Relaxed structures from a DFT study of HCO adsorbed on Cu(111)

They can include metastable forms and reference structures, such as a clean host or a free molecule. Learned potentials proposed many of the starting structures, and made any amorphous part.

A slab (CCu64HO), relaxed in rev-vdW-DF2 with the first 32 atoms held:
67
Lattice="10.2041 0 0 -5.102 8.837 0 0 0 22.5" pbc="T T F"
Cu 1.276 0.736 6
Cu 3.826 0.736 6
Cu 6.378 0.736 6
Cu 8.929 0.736 6
Cu 0 2.946 6
Cu 2.551 2.946 6
Cu 5.102 2.946 6
Cu 7.653 2.946 6
Cu -1.276 5.155 6
Cu 1.275 5.155 6
Cu 3.826 5.155 6
Cu 6.378 5.155 6
Cu -2.551 7.364 6
Cu 0 7.364 6
Cu 2.551 7.364 6
Cu 5.102 7.364 6
Cu 0 0 8.083
Cu 2.551 0 8.083
Cu 5.102 0 8.083
Cu 7.653 0 8.083
Cu -1.276 2.209 8.083
Cu 1.275 2.209 8.083
Cu 3.826 2.209 8.083
Cu 6.378 2.209 8.083
Cu -2.551 4.418 8.083
Cu 0 4.418 8.083
Cu 2.551 4.418 8.083
Cu 5.102 4.418 8.083
Cu -3.827 6.628 8.083
Cu -1.276 6.628 8.083
Cu 1.276 6.628 8.083
Cu 3.826 6.628 8.083
Cu -0.028 1.49 10.139
Cu 2.518 1.49 10.14
Cu 5.071 1.49 10.145
Cu 7.621 1.487 10.15
Cu -1.307 3.698 10.146
Cu 3.793 3.706 10.148
Cu 6.346 3.701 10.148
Cu -2.582 5.913 10.141
Cu 5.069 5.915 10.141
Cu -3.863 8.12 10.145
Cu -1.304 8.12 10.142
Cu 1.242 3.715 10.17
Cu -0.017 5.907 10.171
Cu 2.506 5.914 10.177
Cu 1.259 8.111 10.157
Cu 3.779 8.114 10.164
Cu 1.24 0.756 12.206
Cu 3.786 0.762 12.209
Cu 6.337 0.778 12.204
Cu 8.903 0.781 12.196
Cu -0.053 2.946 12.205
Cu 2.525 2.944 12.193
Cu 5.067 2.968 12.207
Cu 7.609 2.97 12.211
Cu -1.339 5.17 12.194
Cu 3.823 5.171 12.186
Cu 6.344 5.179 12.21
Cu -2.588 7.389 12.201
Cu -0.056 7.414 12.189
Cu 5.08 7.39 12.204
Cu 1.204 5.109 12.277
Cu 2.534 7.424 12.3
C 2.124 6.806 14.085
O 1.522 5.74 14.291
H 2.434 7.385 14.99

A slab (CCu64HO), relaxed in rev-vdW-DF2 with the first 32 atoms held:
67
Lattice="10.2041 0 0 -5.102 8.837 0 0 0 22.5" pbc="T T F"
Cu 1.276 0.736 6
Cu 3.826 0.736 6
Cu 6.378 0.736 6
Cu 8.929 0.736 6
Cu 0 2.946 6
Cu 2.551 2.946 6
Cu 5.102 2.946 6
Cu 7.653 2.946 6
Cu -1.276 5.155 6
Cu 1.275 5.155 6
Cu 3.826 5.155 6
Cu 6.378 5.155 6
Cu -2.551 7.364 6
Cu 0 7.364 6
Cu 2.551 7.364 6
Cu 5.102 7.364 6
Cu 0 0 8.083
Cu 2.551 0 8.083
Cu 5.102 0 8.083
Cu 7.653 0 8.083
Cu -1.276 2.209 8.083
Cu 1.275 2.209 8.083
Cu 3.826 2.209 8.083
Cu 6.378 2.209 8.083
Cu -2.551 4.418 8.083
Cu 0 4.418 8.083
Cu 2.551 4.418 8.083
Cu 5.102 4.418 8.083
Cu -3.827 6.628 8.083
Cu -1.276 6.628 8.083
Cu 1.276 6.628 8.083
Cu 3.826 6.628 8.083
Cu 5.072 1.493 10.142
Cu 7.626 1.494 10.142
Cu 1.246 3.703 10.129
Cu 6.346 3.696 10.147
Cu -2.584 5.901 10.14
Cu -0.033 5.91 10.143
Cu 2.525 5.909 10.147
Cu 5.076 5.903 10.139
Cu -1.31 8.12 10.142
Cu 1.247 8.123 10.148
Cu 3.799 8.116 10.144
Cu -0.017 1.495 10.18
Cu 2.504 1.496 10.178
Cu -1.287 3.69 10.163
Cu 3.779 3.694 10.167
Cu -3.86 8.133 10.167
Cu 3.815 0.749 12.181
Cu 8.864 0.745 12.182
Cu 6.339 0.767 12.213
Cu 5.053 2.966 12.207
Cu 7.628 2.967 12.206
Cu -1.318 5.181 12.211
Cu 1.237 5.234 12.182
Cu 3.795 5.185 12.209
Cu 6.341 5.163 12.208
Cu -2.573 7.35 12.195
Cu -0.037 7.394 12.209
Cu 2.51 7.395 12.213
Cu 5.046 7.351 12.199
Cu 1.237 0.648 12.277
Cu -0.011 3.014 12.276
Cu 2.482 3.026 12.269
C 1.253 2.668 13.897
O 1.234 1.452 14.217
H 1.26 3.394 14.742

A slab (CCu64HO), relaxed in rev-vdW-DF2 with the first 32 atoms held:
67
Lattice="10.2041 0 0 -5.102 8.837 0 0 0 22.5" pbc="T T F"
Cu 1.276 0.736 6
Cu 3.826 0.736 6
Cu 6.378 0.736 6
Cu 8.929 0.736 6
Cu 0 2.946 6
Cu 2.551 2.946 6
Cu 5.102 2.946 6
Cu 7.653 2.946 6
Cu -1.276 5.155 6
Cu 1.275 5.155 6
Cu 3.826 5.155 6
Cu 6.378 5.155 6
Cu -2.551 7.364 6
Cu 0 7.364 6
Cu 2.551 7.364 6
Cu 5.102 7.364 6
Cu 0 0 8.083
Cu 2.551 0 8.083
Cu 5.102 0 8.083
Cu 7.653 0 8.083
Cu -1.276 2.209 8.083
Cu 1.275 2.209 8.083
Cu 3.826 2.209 8.083
Cu 6.378 2.209 8.083
Cu -2.551 4.418 8.083
Cu 0 4.418 8.083
Cu 2.551 4.418 8.083
Cu 5.102 4.418 8.083
Cu -3.827 6.628 8.083
Cu -1.276 6.628 8.083
Cu 1.276 6.628 8.083
Cu 3.826 6.628 8.083
Cu 2.514 1.49 10.149
Cu 5.072 1.491 10.146
Cu 3.796 3.702 10.139
Cu 6.347 3.697 10.142
Cu -2.585 5.907 10.141
Cu -0.029 5.911 10.146
Cu 2.522 5.907 10.139
Cu 5.068 5.913 10.144
Cu -3.863 8.117 10.141
Cu -1.308 8.118 10.148
Cu 1.248 8.121 10.15
Cu -0.041 1.5 10.177
Cu 7.636 1.481 10.158
Cu -1.297 3.689 10.171
Cu 1.231 3.695 10.17
Cu 3.791 8.134 10.164
Cu 1.26 0.73 12.187
Cu 3.79 0.756 12.207
Cu 6.324 0.751 12.205
Cu 2.54 2.969 12.193
Cu 5.061 2.967 12.209
Cu 7.582 2.97 12.188
Cu -1.32 5.202 12.194
Cu 1.249 5.2 12.205
Cu 3.793 5.175 12.205
Cu 6.338 5.174 12.201
Cu -2.588 7.381 12.209
Cu -0.043 7.39 12.211
Cu 2.5 7.364 12.196
Cu 5.07 7.369 12.203
Cu 8.871 0.72 12.3
Cu 0.004 3.031 12.277
C 9.229 1.369 14.086
O -0.366 2.43 14.291
H 8.904 0.799 14.991

A slab (CCu64HO), relaxed in rev-vdW-DF2 with the first 32 atoms held:
67
Lattice="10.2041 0 0 -5.102 8.837 0 0 0 22.5" pbc="T T F"
Cu 1.276 0.736 6
Cu 3.826 0.736 6
Cu 6.378 0.736 6
Cu 8.929 0.736 6
Cu 0 2.946 6
Cu 2.551 2.946 6
Cu 5.102 2.946 6
Cu 7.653 2.946 6
Cu -1.276 5.155 6
Cu 1.275 5.155 6
Cu 3.826 5.155 6
Cu 6.378 5.155 6
Cu -2.551 7.364 6
Cu 0 7.364 6
Cu 2.551 7.364 6
Cu 5.102 7.364 6
Cu 0 0 8.083
Cu 2.551 0 8.083
Cu 5.102 0 8.083
Cu 7.653 0 8.083
Cu -1.276 2.209 8.083
Cu 1.275 2.209 8.083
Cu 3.826 2.209 8.083
Cu 6.378 2.209 8.083
Cu -2.551 4.418 8.083
Cu 0 4.418 8.083
Cu 2.551 4.418 8.083
Cu 5.102 4.418 8.083
Cu -3.827 6.628 8.083
Cu -1.276 6.628 8.083
Cu 1.276 6.628 8.083
Cu 3.826 6.628 8.083
Cu 2.519 1.496 10.143
Cu -1.302 3.704 10.148
Cu 1.246 3.697 10.141
Cu 3.791 3.702 10.144
Cu 6.341 3.699 10.139
Cu 5.067 5.904 10.14
Cu -3.857 8.119 10.144
Cu -1.309 8.122 10.144
Cu 1.244 8.116 10.149
Cu -0.048 1.484 10.165
Cu 5.082 1.482 10.159
Cu 7.626 1.486 10.161
Cu -2.585 5.907 10.151
Cu -0.029 5.907 10.15
Cu 2.513 5.926 10.169
Cu 3.794 8.124 10.156
Cu 1.25 0.759 12.201
Cu 3.781 0.76 12.205
Cu -0.035 2.98 12.205
Cu 2.513 2.972 12.207
Cu 5.059 2.968 12.204
Cu 7.606 3.004 12.187
Cu -1.318 5.18 12.214
Cu 1.231 5.173 12.203
Cu 3.785 5.18 12.205
Cu 6.335 5.175 12.209
Cu -2.59 7.386 12.211
Cu -0.07 7.371 12.187
Cu 5.092 7.361 12.185
Cu 6.329 0.755 12.259
Cu 8.919 0.781 12.255
Cu 2.503 7.396 12.265
C 2.584 8.808 13.795
H 8.681 0.685 13.949
O 2.056 8.523 14.845

A slab (CCu64HO), relaxed in rev-vdW-DF2 with the first 32 atoms held:
67
Lattice="10.2041 0 0 -5.102 8.837 0 0 0 22.5" pbc="T T F"
Cu 1.276 0.736 6
Cu 3.826 0.736 6
Cu 6.378 0.736 6
Cu 8.929 0.736 6
Cu 0 2.946 6
Cu 2.551 2.946 6
Cu 5.102 2.946 6
Cu 7.653 2.946 6
Cu -1.276 5.155 6
Cu 1.275 5.155 6
Cu 3.826 5.155 6
Cu 6.378 5.155 6
Cu -2.551 7.364 6
Cu 0 7.364 6
Cu 2.551 7.364 6
Cu 5.102 7.364 6
Cu 0 0 8.083
Cu 2.551 0 8.083
Cu 5.102 0 8.083
Cu 7.653 0 8.083
Cu -1.276 2.209 8.083
Cu 1.275 2.209 8.083
Cu 3.826 2.209 8.083
Cu 6.378 2.209 8.083
Cu -2.551 4.418 8.083
Cu 0 4.418 8.083
Cu 2.551 4.418 8.083
Cu 5.102 4.418 8.083
Cu -3.827 6.628 8.083
Cu -1.276 6.628 8.083
Cu 1.276 6.628 8.083
Cu 3.826 6.628 8.083
Cu -0.03 1.491 10.137
Cu 2.524 1.494 10.138
Cu 7.622 1.487 10.144
Cu -1.304 3.699 10.142
Cu 1.249 3.701 10.135
Cu 3.797 3.701 10.149
Cu 6.345 3.695 10.149
Cu -2.587 5.904 10.148
Cu 5.068 5.907 10.148
Cu -3.86 8.12 10.141
Cu 3.789 8.119 10.141
Cu 5.091 1.473 10.17
Cu -0.034 5.917 10.169
Cu 2.516 5.934 10.172
Cu -1.299 8.108 10.168
Cu 1.229 8.11 10.162
Cu 1.241 0.762 12.201
Cu 3.768 0.776 12.184
Cu 8.936 0.787 12.184
Cu -0.031 2.97 12.204
Cu 2.517 2.97 12.211
Cu 5.067 2.959 12.21
Cu 7.615 2.973 12.206
Cu -1.341 5.146 12.202
Cu 1.24 5.146 12.185
Cu 3.783 5.186 12.213
Cu 6.324 5.17 12.212
Cu -2.631 7.378 12.201
Cu 5.064 7.385 12.206
Cu 6.398 0.76 12.277
Cu -0.128 7.334 12.27
Cu 2.529 7.429 12.273
C 1.619 8.31 13.897
O 0.553 7.729 14.224
H 2.248 8.688 14.735
